Relaxed surfaces of AlNi2O4 (Fd-3m)

Miller indices refer to the conventional cell with roughly a = 8.1 Å. A slab's termination, or an adsorbate's site, needn't be the most stable one. Unless it was free, the lattice is the bulk crystal's, which may come from another functional.

A (100) slab (12 Al, 24 Ni and 48 O atoms, net moment 36 μB), relaxed in r2SCAN:
84
Lattice="8.0914 0 0 0 8.0914 0 0 0 26.1171" pbc="T T F"
O 0.148 2.166 7.697
O 5.92 7.948 7.697
O 2.14 0.067 7.889
O 3.928 1.956 7.889
O 6.134 4.162 7.895
O 8.026 5.953 7.895
Ni 4.027 0.038 8.013
Ni 2.042 1.985 8.013
Ni 8.057 4.063 8.009
Ni 6.103 6.051 8.009
O 1.852 3.866 8.15
O 4.216 6.248 8.15
Al 7.08 1.011 8.257
Al 4.97 3.118 8.786
Al 1.099 6.996 8.786
O 8.006 0.084 9.528
O 6.154 1.939 9.528
O 4.002 4.074 9.93
O 2.066 6.04 9.93
O 2.019 2.037 10.031
O 0.034 4.039 10.027
Ni 2.017 4.033 9.982
Ni 4.051 6.081 9.982
O 6.034 6.075 10.027
O 4.05 8.077 10.031
Ni 0.087 2.104 10.159
Ni 5.981 8.01 10.159
Al 7.08 5.057 11.036
Al 3.034 1.011 11.063
O 2.048 4.053 11.934
O 4.021 6.061 11.934
Ni 4.058 4.031 11.998
O 6.051 3.976 12.001
O 0.018 6.139 12.001
Ni 2.01 6.083 11.998
O 6.098 0.048 12.099
Ni 8.083 0.011 12.103
O 4.099 2.029 12.062
Ni 6.077 2.011 12.103
O 8.062 1.974 12.099
O 1.97 8.086 12.062
Al 1.052 3.034 13.059
Al 5.017 7.08 13.059
Ni 6.077 4.057 14.014
O 8.062 4.094 14.018
O 6.098 6.02 14.018
Ni 8.083 6.057 14.014
Ni 4.058 2.037 14.119
O 6.051 2.093 14.117
O 4.099 4.04 14.056
O 1.97 6.074 14.056
O 0.018 8.021 14.117
Ni 2.01 8.077 14.119
O 4.021 0.007 14.183
O 2.048 2.015 14.183
Al 7.08 1.011 15.081
Al 3.034 5.057 15.054
Ni 0.087 3.965 15.958
Ni 5.981 6.15 15.958
O 0.034 2.029 16.091
Ni 2.017 2.035 16.135
O 2.019 4.031 16.086
O 4.05 6.083 16.086
Ni 4.051 8.079 16.135
O 6.034 8.085 16.091
O 2.066 0.028 16.187
O 4.002 1.994 16.187
O 6.154 4.13 16.589
O 8.006 5.985 16.589
Al 4.97 2.951 17.331
Al 1.099 7.164 17.331
Al 7.08 5.057 17.86
O 1.852 2.202 17.967
O 4.216 7.912 17.967
Ni 6.103 0.017 18.108
Ni 8.057 2.006 18.108
Ni 2.042 4.084 18.104
Ni 4.027 6.031 18.104
O 8.026 0.116 18.222
O 6.134 1.907 18.222
O 3.928 4.113 18.228
O 2.14 6.001 18.228
O 0.148 3.902 18.42
O 5.92 6.212 18.42

A (100) slab (6 Al, 12 Ni and 24 O atoms, net moment 18 μB), relaxed in r2SCAN with the first 14 atoms held:
42
Lattice="5.7215 0 0 0 5.7215 0 0 0 25.1315" pbc="T T F"
Al 1.43 2.861 11.036
Ni 0 0 12.047
Ni 2.861 0 12.047
O 4.291 1.394 12.021
O 4.291 4.328 12.021
O 1.43 1.394 12.073
O 1.43 4.328 12.073
Al 4.291 2.861 13.059
O 0.037 0 14.044
O 2.824 0 14.044
Ni 1.43 1.43 14.07
O 0.037 2.861 14.096
O 2.824 2.861 14.096
Ni 1.43 4.291 14.07
O 1.43 1.522 7.741
O 4.291 1.636 7.704
O 4.291 4.086 7.704
O 1.43 4.2 7.741
Ni 0.067 2.861 7.886
Ni 2.794 2.861 7.886
Al 4.291 0 8.222
Al 1.43 0 8.656
O 2.988 0 9.522
O 5.594 0 9.522
O 0.029 2.861 9.951
O 2.832 2.861 9.951
Ni 4.291 1.564 10.078
Ni 4.291 4.157 10.078
Al 4.291 0 15.003
O 4.291 1.497 15.963
Ni 2.874 2.861 16.038
Ni 5.708 2.861 16.038
O 4.291 4.224 15.963
O 1.43 1.486 16.121
O 1.43 4.235 16.121
Al 1.43 0 17.159
Ni 4.291 1.413 17.945
O 3.091 2.861 17.876
O 5.491 2.861 17.876
Ni 4.291 4.309 17.945
O 3.014 0 18.043
O 5.568 0 18.043

A (311) slab (10 Al, 20 Ni and 40 O atoms, net moment 32 μB), relaxed in r2SCAN with the first 23 atoms held:
70
Lattice="5.7215 0 0 -2.8608 9.488 0 0 0 25.5917" pbc="T T F"
Al 4.291 0.431 10.954
O -1.43 8.172 11.22
O 0.037 3.439 11.283
O 2.824 3.439 11.283
O 1.43 8.15 11.267
Ni 1.43 4.744 11.869
O 1.43 1.338 12.471
O 4.291 1.316 12.518
O 0.037 6.049 12.456
O 2.824 6.049 12.456
Al -1.43 9.057 12.784
Ni 0 2.588 13.089
Ni 2.861 2.588 13.089
Ni 1.43 7.332 13.089
Al -1.43 5.607 13.394
O 4.291 3.837 13.707
O 1.43 3.859 13.66
O 0.037 8.614 13.722
O 2.824 8.614 13.722
Ni 4.291 0.431 14.309
O -0.037 1.736 14.896
O 2.897 1.736 14.896
O 1.43 6.513 14.911
Ni 4.291 4.061 7.244
O -0.003 5.201 7.46
O 2.864 5.201 7.46
O 4.291 0.627 7.567
O 1.43 0.638 7.802
Ni -1.43 6.44 8.145
Ni -0.004 1.739 8.237
Ni 2.865 1.739 8.237
Al 1.43 8.52 8.243
Al 1.43 4.804 8.405
O 1.43 2.991 8.67
O -0.05 7.789 8.714
O 2.911 7.789 8.714
O 4.291 2.96 8.783
Ni -1.43 9.078 9.415
O 0.002 0.862 10.02
O 2.859 0.862 10.02
O -1.43 5.636 9.994
O 1.43 5.627 10.021
Al 4.291 3.896 10.382
Ni 1.43 2.151 10.631
Ni -0.004 6.888 10.615
Ni 2.864 6.888 10.615
O -1.43 6.477 15.02
Al 1.43 4.753 15.168
Ni 4.291 3.023 15.524
Ni -0.01 7.779 15.571
Ni 2.87 7.779 15.571
Al 1.43 1.317 15.843
O -0.026 4.332 16.116
O 2.887 4.332 16.116
O 1.43 9.052 16.076
O -1.43 9.041 16.165
Ni -1.43 5.577 16.769
O 1.43 2.276 17.368
O -0.086 6.88 17.448
O 2.946 6.88 17.448
O 4.291 2.199 17.457
Al 4.291 0.376 17.725
Ni 0.021 3.402 17.885
Ni 2.84 3.402 17.885
Al 1.43 6.195 17.927
Ni -1.43 8.495 18.072
O 4.291 4.502 18.334
O 1.43 4.551 18.507
O 0.021 9.373 18.607
O 2.84 9.373 18.607

A (310) slab (16 Al, 32 Ni and 64 O atoms, net moment 52 μB), relaxed in r2SCAN with the first 42 atoms held:
112
Lattice="8.0914 0 0 0 12.7937 0 0 0 23.6242" pbc="T T F"
O 0.026 1.935 10.237
Ni 2.023 1.919 10.205
O 4.02 1.903 10.172
Al 3.034 5.117 10.205
O 0.026 8.3 10.172
Ni 2.023 8.316 10.205
O 4.02 8.332 10.237
Al 1.011 11.514 10.205
Ni 0 3.838 10.844
O 6.094 3.871 10.828
Ni 4.046 10.235 10.844
O 6.043 10.268 10.828
O 1.997 3.805 10.861
O 2.049 10.202 10.861
Al 5.057 2.559 11.484
O 8.066 5.741 11.451
O 4.072 5.773 11.517
Ni 6.069 5.757 11.484
Al 7.08 8.956 11.484
O 4.072 12.138 11.451
Ni 6.069 12.154 11.484
O 8.066 12.17 11.517
O 6.094 1.247 12.14
Ni 0 1.279 12.124
O 1.997 1.312 12.107
O 6.043 7.644 12.14
O 2.049 7.709 12.107
Ni 4.046 7.676 12.124
O 0.026 3.182 12.731
O 4.02 9.579 12.731
Al 3.034 0 12.763
Ni 2.023 3.198 12.763
O 4.02 3.215 12.796
Al 1.011 6.397 12.763
O 0.026 9.612 12.796
Ni 2.023 9.595 12.763
O 2.049 5.085 13.419
Ni 4.046 5.117 13.403
O 6.043 5.15 13.387
Ni 0 11.514 13.403
O 1.997 11.482 13.419
O 6.094 11.547 13.387
O 2.199 5.193 6.848
O 1.847 11.59 6.848
O 5.793 4.887 7.135
O 6.344 11.284 7.135
Ni 4.106 5.384 7.157
Ni 8.031 11.781 7.157
Ni 1.932 0.62 7.639
O 8.083 0.794 7.619
Ni 2.113 7.017 7.639
O 4.054 7.191 7.619
O 3.927 0.758 7.87
Al 1.372 4.098 7.886
O 0.118 7.155 7.87
Al 2.674 10.495 7.886
O 2.151 2.555 8.113
O 1.894 8.951 8.113
Ni 4.051 2.527 8.327
Ni 8.087 8.924 8.327
O 5.903 2.588 8.386
O 6.234 8.984 8.386
Al 7.022 1.312 8.934
O 3.943 4.382 8.864
Ni 6.041 4.41 8.868
O 0.009 4.492 8.868
Al 5.115 7.709 8.934
O 0.103 10.779 8.864
Ni 6.096 10.807 8.868
O 4.037 10.889 8.868
O 6.108 6.282 9.497
O 1.996 6.387 9.535
O 6.029 12.679 9.497
O 2.049 12.784 9.535
Ni 4.04 0.015 9.56
Ni 0.006 6.412 9.56
O 4.046 0.689 14.04
Ni 6.014 0.689 14.007
O 0 7.086 14.04
Ni 6.123 7.085 14.007
Al 7.107 3.879 14.055
Al 5.03 10.276 14.055
O 0.046 0.537 14.329
O 3.999 6.934 14.329
Ni 4.093 2.586 14.764
O 6.109 2.597 14.783
O 6.028 8.994 14.783
Ni 8.044 8.983 14.764
O 2.049 2.744 14.852
O 1.997 9.141 14.852
Ni 1.93 4.566 15.336
Ni 2.116 10.963 15.336
O 0.082 4.549 15.357
O 3.964 10.946 15.357
Al 1.24 1.35 15.501
O 3.808 4.51 15.525
Al 2.806 7.747 15.501
O 0.237 10.907 15.525
Al 4.525 6.048 15.906
Ni 8.055 6.362 15.905
Al 7.613 12.445 15.906
Ni 4.082 12.759 15.905
O 1.81 6.327 15.977
O 6.221 6.265 16.04
O 2.236 12.724 15.977
O 5.916 12.662 16.04
O 4.231 1.707 16.5
O 7.906 8.104 16.5
Ni 6.174 1.776 16.573
Ni 5.963 8.172 16.573
O 8.084 1.168 16.768
O 4.053 7.565 16.768
